Relaxed structures from a DFT study of one Co atom on free-standing monolayer 1H-MoSe2 with a vacancy of one Mo and all its six Se neighbours

They can include metastable forms and reference structures, such as a clean host or a free molecule. Learned potentials proposed many of the starting structures, and made any amorphous part.

A slab (Mo26Se48, net moment 2 μB), relaxed in r2SCAN+rVV10:
74
Lattice="14.8664 8.5831 0 -14.8664 8.5831 0 0 0 17" pbc="T T F"
Se -1.593 4.738 6.816
Se -8.226 4.768 6.848
Se 1.608 4.753 6.807
Se 8.23 4.765 6.847
Se -9.974 7.624 6.815
Se -6.611 7.629 6.85
Se 9.983 7.62 6.815
Se 0.005 7.684 6.847
Se 4.971 10.522 6.85
Se -3.296 13.425 6.807
Se 3.293 13.437 6.815
Se -2.958 1.727 6.942
Se 2.983 1.735 6.921
Se -4.888 4.717 6.858
Se 4.896 4.724 6.854
Se -3.284 7.647 6.851
Se 6.618 7.632 6.851
Se 3.295 7.656 6.851
Se -8.351 10.488 6.862
Se -4.966 10.514 6.85
Se 8.354 10.487 6.859
Se -1.625 10.592 6.855
Se 1.625 10.599 6.861
Se 0.004 13.744 6.921
Mo -4.819 2.803 8.5
Mo 4.818 2.814 8.5
Mo -1.324 2.966 8.5
Mo 1.36 2.983 8.5
Mo -9.905 5.737 8.5
Mo -6.565 5.708 8.5
Mo -3.259 5.714 8.5
Mo 0.008 5.749 8.5
Mo 3.275 5.723 8.5
Mo 6.572 5.708 8.5
Mo 9.908 5.729 8.5
Mo -11.635 8.314 8.5
Mo 11.65 8.275 8.5
Mo -8.297 8.572 8.5
Mo -4.954 8.596 8.5
Mo -1.64 8.648 8.5
Mo 1.649 8.65 8.5
Mo 4.961 8.604 8.5
Mo 8.305 8.576 8.5
Mo -6.65 11.442 8.5
Mo 6.657 11.443 8.5
Mo -3.303 11.498 8.5
Mo 3.311 11.51 8.5
Mo -0.009 11.615 8.5
Mo -1.887 14.524 8.5
Mo 1.865 14.531 8.5
Se -2.958 1.727 10.058
Se 2.982 1.735 10.079
Se -4.888 4.717 10.142
Se 4.896 4.724 10.146
Se -3.285 7.647 10.149
Se 6.618 7.632 10.149
Se 3.295 7.656 10.149
Se -8.351 10.488 10.138
Se -4.966 10.514 10.15
Se 8.354 10.487 10.141
Se -1.625 10.592 10.145
Se 1.625 10.599 10.138
Se 0.004 13.744 10.079
Se -1.593 4.738 10.184
Se -8.226 4.769 10.151
Se 1.608 4.753 10.193
Se 8.23 4.765 10.153
Se -9.974 7.624 10.185
Se -6.611 7.629 10.15
Se 9.983 7.62 10.185
Se 0.005 7.684 10.153
Se 4.971 10.522 10.15
Se -3.296 13.426 10.193
Se 3.293 13.437 10.185

A slab (CoMo26Se48, net moment 3 μB), relaxed in r2SCAN+rVV10:
75
Lattice="14.8664 8.5831 0 -14.8664 8.5831 0 0 0 17" pbc="T T F"
Se -1.593 4.748 6.797
Se 9.977 7.621 6.797
Se 2.973 1.722 6.923
Se -3.018 1.764 6.89
Se -4.895 4.72 6.876
Se 1.595 4.675 6.852
Se 4.893 4.708 6.875
Se -8.235 4.776 6.877
Se 8.242 4.771 6.862
Se -9.995 7.638 6.858
Se -6.61 7.639 6.877
Se 3.284 7.635 6.874
Se 6.607 7.627 6.864
Se -3.283 7.664 6.864
Se 0.008 7.676 6.862
Se -8.347 10.49 6.887
Se -4.951 10.537 6.874
Se 4.964 10.521 6.877
Se 8.35 10.496 6.876
Se -1.612 10.608 6.875
Se 1.628 10.599 6.888
Se -3.232 13.48 6.852
Se 3.273 13.452 6.858
Se 0.014 13.763 6.923
Mo -4.789 2.787 8.499
Mo 1.31 2.841 8.515
Mo 4.806 2.794 8.52
Mo -1.369 2.906 8.468
Mo -9.913 5.745 8.531
Mo -6.566 5.712 8.524
Mo -3.253 5.714 8.498
Mo -0.003 5.723 8.504
Mo 3.258 5.688 8.514
Mo 6.574 5.705 8.513
Mo 9.928 5.757 8.504
Mo -11.685 8.331 8.535
Mo 11.684 8.349 8.468
Mo -8.298 8.583 8.528
Mo -4.946 8.611 8.52
Mo 1.644 8.641 8.521
Mo 4.955 8.593 8.52
Mo 8.31 8.576 8.498
Mo -1.634 8.653 8.513
Mo 6.656 11.446 8.524
Mo -6.643 11.454 8.521
Mo -3.278 11.533 8.514
Mo 3.304 11.51 8.528
Mo 0.002 11.64 8.52
Mo -1.786 14.644 8.515
Mo 1.828 14.569 8.535
Co -0.77 0.466 8.914
Se 2.958 1.717 10.123
Se -4.87 4.709 10.147
Se 8.373 10.479 10.147
Se 0.011 13.779 10.123
Se -2.871 1.68 10.155
Se -1.599 4.706 10.165
Se 1.576 4.675 10.17
Se 4.893 4.713 10.16
Se -8.226 4.771 10.177
Se 8.251 4.783 10.162
Se -9.986 7.638 10.203
Se -6.602 7.638 10.172
Se -3.276 7.645 10.159
Se 3.285 7.629 10.166
Se 6.626 7.631 10.159
Se 10.01 7.648 10.165
Se 0.002 7.662 10.162
Se -8.346 10.496 10.162
Se -4.945 10.54 10.166
Se 4.969 10.514 10.172
Se -1.616 10.605 10.16
Se 1.623 10.596 10.162
Se 3.278 13.445 10.203
Se -3.242 13.496 10.17

A slab (CoMo26Se48, net moment 1 μB), relaxed in r2SCAN+rVV10:
75
Lattice="14.8664 8.5831 0 -14.8664 8.5831 0 0 0 17" pbc="T T F"
Se 1.582 4.648 6.846
Se -8.247 4.765 6.849
Se -10.005 7.624 6.834
Se 10.018 7.656 6.835
Se 3.279 13.421 6.821
Se -3.228 13.49 6.849
Se -3.08 1.779 6.857
Se -1.617 4.64 6.853
Se -4.916 4.728 6.855
Se 4.89 4.706 6.852
Se 8.257 4.781 6.854
Se -6.619 7.637 6.851
Se -3.29 7.63 6.853
Se -0.014 7.626 6.852
Se 3.274 7.611 6.856
Se 6.614 7.617 6.854
Se -11.873 10.273 6.895
Se -8.346 10.492 6.867
Se -4.95 10.531 6.855
Se 4.951 10.496 6.851
Se 8.317 10.479 6.854
Se -1.624 10.585 6.861
Se 1.612 10.566 6.864
Se 0.03 13.741 6.893
Mo -1.424 2.744 8.501
Mo -4.865 2.809 8.5
Mo 1.351 2.792 8.5
Mo 4.802 2.794 8.501
Mo -6.587 5.713 8.5
Mo -3.274 5.69 8.501
Mo -0.019 5.678 8.501
Mo 3.259 5.668 8.501
Mo 6.572 5.693 8.5
Mo 9.939 5.771 8.5
Mo -11.711 8.307 8.5
Mo 11.733 8.445 8.5
Mo -8.308 8.575 8.5
Mo -4.954 8.6 8.5
Mo -1.646 8.626 8.5
Mo 1.626 8.608 8.5
Mo 4.945 8.575 8.5
Mo 8.301 8.575 8.501
Co 14.21 8.702 8.499
Mo 6.631 11.436 8.5
Mo -6.638 11.454 8.5
Mo -3.279 11.525 8.5
Mo 3.29 11.485 8.5
Mo -0.004 11.624 8.5
Mo 4.94 14.312 8.5
Mo 1.844 14.537 8.5
Mo -1.733 14.633 8.5
Se -3.081 1.779 10.144
Se -1.617 4.64 10.148
Se -4.917 4.727 10.145
Se 4.891 4.706 10.149
Se 8.257 4.781 10.147
Se -6.619 7.637 10.149
Se -3.29 7.631 10.148
Se -0.014 7.627 10.149
Se 3.274 7.611 10.145
Se 6.614 7.617 10.147
Se -11.874 10.273 10.105
Se -8.346 10.492 10.134
Se -4.95 10.531 10.146
Se 4.95 10.497 10.149
Se 8.316 10.48 10.146
Se -1.624 10.585 10.14
Se 1.613 10.567 10.136
Se 0.029 13.74 10.106
Se 1.583 4.647 10.155
Se -8.247 4.765 10.152
Se -10.005 7.624 10.166
Se 10.018 7.657 10.166
Se 3.279 13.42 10.179
Se -3.227 13.49 10.152

A slab (CoMo26Se48, net moment 1 μB), relaxed in r2SCAN+rVV10:
75
Lattice="14.8664 8.5831 0 -14.8664 8.5831 0 0 0 17" pbc="T T F"
Se -1.589 4.68 6.8
Se -8.278 4.785 6.846
Se -4.96 4.775 6.795
Se 1.554 4.771 6.817
Se 8.183 4.766 6.849
Se -9.985 7.636 6.816
Se 6.572 7.639 6.85
Se 9.961 7.613 6.78
Se -6.651 7.657 6.847
Se 3.242 7.665 6.846
Se 4.895 10.534 6.844
Se 8.238 10.494 6.794
Se 3.253 13.444 6.806
Se -3.358 13.454 6.812
Se 2.859 1.709 6.869
Se 4.841 4.716 6.855
Se -3.315 7.635 6.852
Se -0.039 7.689 6.851
Se -8.399 10.486 6.863
Se -5.001 10.527 6.854
Se -1.661 10.618 6.858
Se 1.581 10.618 6.854
Se -0.063 13.821 6.882
Se 11.768 10.363 7.161
Co -13.872 8.076 7.607
Mo 9.88 11.452 8.39
Mo 4.757 2.794 8.494
Mo -1.223 2.949 8.506
Mo 1.283 2.989 8.497
Mo -6.606 5.735 8.489
Mo -3.295 5.661 8.472
Mo 3.223 5.734 8.496
Mo 6.526 5.71 8.493
Mo 9.846 5.745 8.514
Mo -9.953 5.75 8.499
Mo -0.043 5.757 8.516
Mo 11.6 8.176 8.503
Mo -11.629 8.343 8.496
Mo -8.335 8.578 8.513
Mo -4.987 8.601 8.496
Mo 4.905 8.617 8.493
Mo 8.287 8.604 8.471
Mo -1.679 8.656 8.497
Mo 1.602 8.668 8.501
Mo -6.698 11.445 8.502
Mo 6.588 11.445 8.486
Mo -3.344 11.535 8.499
Mo 3.251 11.536 8.506
Mo -0.033 11.647 8.493
Mo 1.829 14.535 8.474
Mo -1.969 14.581 8.496
Se 14.045 8.931 8.83
Se 2.945 1.757 10.09
Se -4.936 4.705 10.109
Se 4.846 4.719 10.131
Se -8.268 4.776 10.133
Se -3.318 7.612 10.125
Se 3.248 7.665 10.149
Se 6.588 7.654 10.122
Se -8.406 10.496 10.14
Se -4.999 10.524 10.146
Se 4.911 10.533 10.146
Se 8.305 10.505 10.108
Se -1.66 10.615 10.131
Se 1.575 10.622 10.142
Se -0.052 13.752 10.074
Se -1.633 4.654 10.196
Se 1.558 4.765 10.19
Se 8.169 4.766 10.157
Se -9.996 7.607 10.22
Se -6.639 7.641 10.152
Se -0.042 7.702 10.158
Se 9.957 7.662 10.212
Se -3.349 13.455 10.196
Se 3.256 13.468 10.207

A slab (CoMo26Se48, net moment 1 μB), relaxed in r2SCAN+rVV10:
75
Lattice="14.8664 8.5831 0 -14.8664 8.5831 0 0 0 17" pbc="T T F"
Se 2.996 1.742 6.84
Se -8.265 4.787 6.849
Se 8.258 4.782 6.848
Se -3.01 1.744 6.852
Se -1.593 4.631 6.855
Se 1.598 4.627 6.859
Se -4.903 4.715 6.855
Se 4.903 4.714 6.859
Se -6.624 7.629 6.854
Se -3.282 7.623 6.857
Se 0 7.627 6.853
Se 3.278 7.626 6.856
Se 6.613 7.631 6.852
Se -10.051 7.673 6.864
Se 10.033 7.664 6.861
Se -8.339 10.49 6.856
Se -4.956 10.519 6.855
Se 4.948 10.526 6.856
Se 8.333 10.49 6.857
Se -1.622 10.584 6.859
Se 1.615 10.588 6.859
Se -3.229 13.471 6.855
Se 3.221 13.479 6.856
Se -0.003 13.738 6.864
Co 0.189 0.333 8.5
Mo -1.371 2.727 8.5
Mo 1.37 2.705 8.5
Mo -4.823 2.797 8.5
Mo 4.821 2.792 8.5
Mo -6.589 5.702 8.5
Mo -3.264 5.676 8.5
Mo 0.001 5.675 8.5
Mo 3.261 5.679 8.5
Mo 6.587 5.706 8.5
Mo -9.945 5.763 8.5
Mo 9.938 5.755 8.5
Mo -11.824 8.442 8.5
Mo 11.787 8.429 8.5
Mo -8.312 8.588 8.5
Mo -4.954 8.591 8.5
Mo -1.633 8.625 8.5
Mo 1.63 8.629 8.5
Mo 4.948 8.595 8.5
Mo 8.297 8.584 8.5
Mo -6.643 11.455 8.5
Mo -3.289 11.509 8.5
Mo 3.278 11.516 8.5
Mo 6.638 11.459 8.5
Mo -0.002 11.632 8.5
Mo -1.716 14.623 8.5
Mo 1.701 14.628 8.5
Se -3.01 1.744 10.148
Se -1.593 4.631 10.145
Se 1.598 4.627 10.141
Se -4.903 4.715 10.144
Se 4.903 4.714 10.14
Se -6.624 7.629 10.146
Se -3.282 7.623 10.143
Se 0 7.627 10.147
Se 3.278 7.626 10.143
Se 6.613 7.631 10.148
Se -10.051 7.673 10.136
Se 10.032 7.664 10.139
Se -8.339 10.491 10.143
Se -4.956 10.519 10.145
Se 4.948 10.526 10.144
Se 8.333 10.49 10.143
Se -1.622 10.584 10.141
Se 1.615 10.588 10.141
Se -3.229 13.471 10.145
Se 3.221 13.479 10.144
Se -0.003 13.738 10.136
Se 2.996 1.742 10.16
Se -8.265 4.787 10.151
Se 8.258 4.782 10.152

A slab (CoMo26Se48, net moment 3 μB), relaxed in r2SCAN+rVV10:
75
Lattice="14.8664 8.5831 0 -14.8664 8.5831 0 0 0 17" pbc="T T F"
Se 1.582 4.708 6.827
Se 4.86 4.695 6.846
Se -1.583 4.794 6.78
Se -10 7.614 6.832
Se 9.947 7.555 6.791
Se 0.007 7.703 6.844
Se -1.632 10.61 6.849
Se -6.679 13.307 6.841
Se -3.312 13.431 6.819
Se 3.295 13.424 6.819
Se -2.806 1.619 6.898
Se 2.923 1.703 6.911
Se -8.214 4.743 6.852
Se -4.849 4.664 6.873
Se -6.61 7.599 6.852
Se 3.278 7.641 6.852
Se 6.602 7.6 6.858
Se -3.286 7.658 6.857
Se -8.392 10.456 6.864
Se -4.985 10.507 6.854
Se 4.984 10.503 6.856
Se 8.41 10.45 6.872
Se 1.615 10.618 6.868
Se -0.015 13.785 6.901
Co -0.919 0.679 8.496
Mo -4.715 2.722 8.501
Mo 4.766 2.792 8.5
Mo 1.272 2.904 8.5
Mo -1.347 3.048 8.499
Mo -9.904 5.72 8.501
Mo -6.549 5.673 8.5
Mo -3.244 5.714 8.5
Mo 3.252 5.698 8.5
Mo 6.539 5.663 8.5
Mo 0.006 5.768 8.5
Mo 11.615 8.17 8.499
Mo -11.708 8.302 8.5
Mo -8.304 8.542 8.5
Mo 8.307 8.537 8.5
Mo -4.967 8.59 8.501
Mo 4.949 8.582 8.501
Mo -1.635 8.669 8.5
Mo 1.641 8.657 8.501
Mo -6.688 11.418 8.5
Mo 6.686 11.417 8.501
Mo -3.309 11.492 8.501
Mo 3.318 11.504 8.501
Mo -0.032 11.653 8.501
Mo -5.01 14.268 8.5
Mo 1.831 14.518 8.501
Mo -1.921 14.592 8.5
Se -2.806 1.619 10.1
Se 2.923 1.704 10.09
Se -8.213 4.743 10.149
Se -4.849 4.664 10.128
Se -6.61 7.599 10.149
Se 3.278 7.641 10.149
Se 6.602 7.6 10.143
Se -3.286 7.657 10.144
Se 8.41 10.45 10.129
Se -8.392 10.456 10.137
Se -4.985 10.507 10.147
Se 4.984 10.503 10.146
Se 1.615 10.618 10.133
Se -0.016 13.785 10.101
Se 1.581 4.707 10.173
Se 4.86 4.695 10.154
Se -1.583 4.793 10.22
Se -10 7.614 10.168
Se 9.948 7.555 10.209
Se 0.007 7.703 10.157
Se -1.632 10.61 10.152
Se -6.679 13.308 10.16
Se -3.313 13.431 10.182
Se 3.295 13.424 10.182

A slab (CoMo26Se48, net moment 1 μB), relaxed in r2SCAN+rVV10:
75
Lattice="14.8664 8.5831 0 -14.8664 8.5831 0 0 0 17" pbc="T T F"
Se 1.599 4.939 6.715
Se 2.841 1.698 6.811
Se -4.953 4.764 6.813
Se -1.561 4.775 6.769
Se -10.008 7.616 6.806
Se 9.978 7.591 6.838
Se 3.272 7.73 6.845
Se -0.033 7.777 6.834
Se 8.27 10.494 6.835
Se 4.856 4.74 6.854
Se -8.284 4.782 6.858
Se 8.195 4.765 6.882
Se -3.328 7.649 6.856
Se -6.671 7.653 6.854
Se 6.591 7.655 6.875
Se -8.425 10.493 6.869
Se -5.021 10.523 6.877
Se -1.692 10.617 6.879
Se 1.58 10.648 6.873
Se 4.897 10.576 6.862
Se -3.334 13.434 6.881
Se 3.198 13.501 6.856
Se -0.062 13.738 6.973
Se -2.96 1.735 7.375
Co 0.925 0.693 8.047
Mo -4.945 2.866 8.419
Mo -1.048 3.064 8.421
Mo 1.361 3.192 8.4
Mo 4.722 2.808 8.481
Mo -6.614 5.73 8.497
Mo -3.294 5.678 8.469
Mo 6.529 5.714 8.513
Mo -9.955 5.753 8.512
Mo 3.249 5.792 8.482
Mo -0.006 5.854 8.479
Mo -11.666 8.275 8.488
Mo -8.368 8.581 8.509
Mo -5.007 8.593 8.507
Mo 8.3 8.596 8.51
Mo -1.688 8.666 8.508
Mo 1.615 8.702 8.507
Mo 4.92 8.656 8.507
Mo -6.723 11.435 8.524
Mo -3.367 11.504 8.545
Mo 6.597 11.458 8.508
Mo -0.061 11.601 8.534
Mo 3.242 11.569 8.526
Mo 1.8 14.624 8.543
Mo 9.852 5.711 8.572
Mo 11.575 8.127 8.597
Mo -1.931 14.465 8.632
Se 14.016 8.198 9.069
Se 2.837 1.73 10.029
Se -4.923 4.713 10.116
Se 4.828 4.724 10.13
Se -3.328 7.608 10.133
Se 6.58 7.662 10.144
Se -8.46 10.494 10.139
Se 8.324 10.519 10.127
Se -1.576 4.689 10.154
Se 8.145 4.746 10.192
Se -8.269 4.784 10.152
Se 1.578 4.858 10.194
Se -10.029 7.619 10.22
Se -6.67 7.639 10.154
Se -0.031 7.74 10.162
Se 3.266 7.702 10.154
Se -5.042 10.491 10.174
Se -1.684 10.576 10.178
Se 1.587 10.62 10.172
Se 4.913 10.566 10.166
Se 3.237 13.506 10.217
Se -0.008 13.62 10.16
Se 9.918 7.628 10.281
Se -3.38 13.37 10.285

A slab (Mo26Se48), relaxed in r2SCAN+rVV10:
74
Lattice="14.8664 8.5831 0 -14.8664 8.5831 0 0 0 17" pbc="T T F"
Se -1.589 4.644 6.817
Se -4.968 4.771 6.811
Se 1.553 4.764 6.822
Se -10.003 7.645 6.824
Se 9.939 7.638 6.784
Se 8.224 10.509 6.811
Se 3.227 13.465 6.839
Se 2.953 1.752 6.915
Se 4.858 4.733 6.876
Se -8.291 4.795 6.862
Se 8.207 4.788 6.877
Se -3.315 7.625 6.879
Se 6.558 7.646 6.87
Se -6.647 7.67 6.864
Se -0.05 7.669 6.882
Se 3.233 7.657 6.872
Se -8.376 10.514 6.883
Se 4.881 10.54 6.867
Se -4.979 10.55 6.89
Se -1.674 10.602 6.888
Se 1.564 10.599 6.891
Se -3.301 13.502 6.851
Se -0.03 13.744 6.961
Se -3.127 1.814 7.065
Mo 9.883 11.44 8.406
Mo 4.783 2.818 8.516
Mo -1.228 2.859 8.483
Mo 1.287 2.959 8.481
Mo -3.299 5.638 8.488
Mo -6.617 5.741 8.504
Mo -0.053 5.72 8.53
Mo 3.224 5.723 8.516
Mo 6.537 5.724 8.521
Mo -9.961 5.762 8.517
Mo 9.874 5.781 8.533
Mo -11.663 8.33 8.507
Mo 11.574 8.281 8.479
Mo -8.334 8.598 8.518
Mo -4.982 8.606 8.521
Mo -1.687 8.642 8.53
Mo 1.594 8.644 8.531
Mo 4.894 8.619 8.517
Mo 8.272 8.619 8.485
Mo -6.68 11.467 8.53
Mo 3.239 11.539 8.525
Mo 6.577 11.459 8.507
Mo -3.318 11.565 8.535
Mo -0.061 11.609 8.535
Mo 1.819 14.568 8.526
Mo -1.916 14.662 8.527
Se 14.031 8.683 8.604
Se 2.92 1.745 10.094
Se -4.945 4.7 10.122
Se -3.325 7.589 10.149
Se 6.584 7.667 10.146
Se 8.296 10.513 10.128
Se -0.035 13.734 10.102
Se -1.644 4.568 10.182
Se 1.549 4.722 10.193
Se 4.854 4.733 10.162
Se -8.279 4.79 10.156
Se 8.198 4.797 10.181
Se -10.012 7.647 10.203
Se 3.242 7.649 10.175
Se -6.647 7.652 10.165
Se -0.053 7.663 10.182
Se 9.964 7.717 10.211
Se -8.388 10.508 10.162
Se -4.983 10.54 10.17
Se 4.902 10.539 10.165
Se -1.675 10.596 10.181
Se 1.573 10.599 10.171
Se -3.305 13.515 10.216
Se 3.236 13.467 10.209
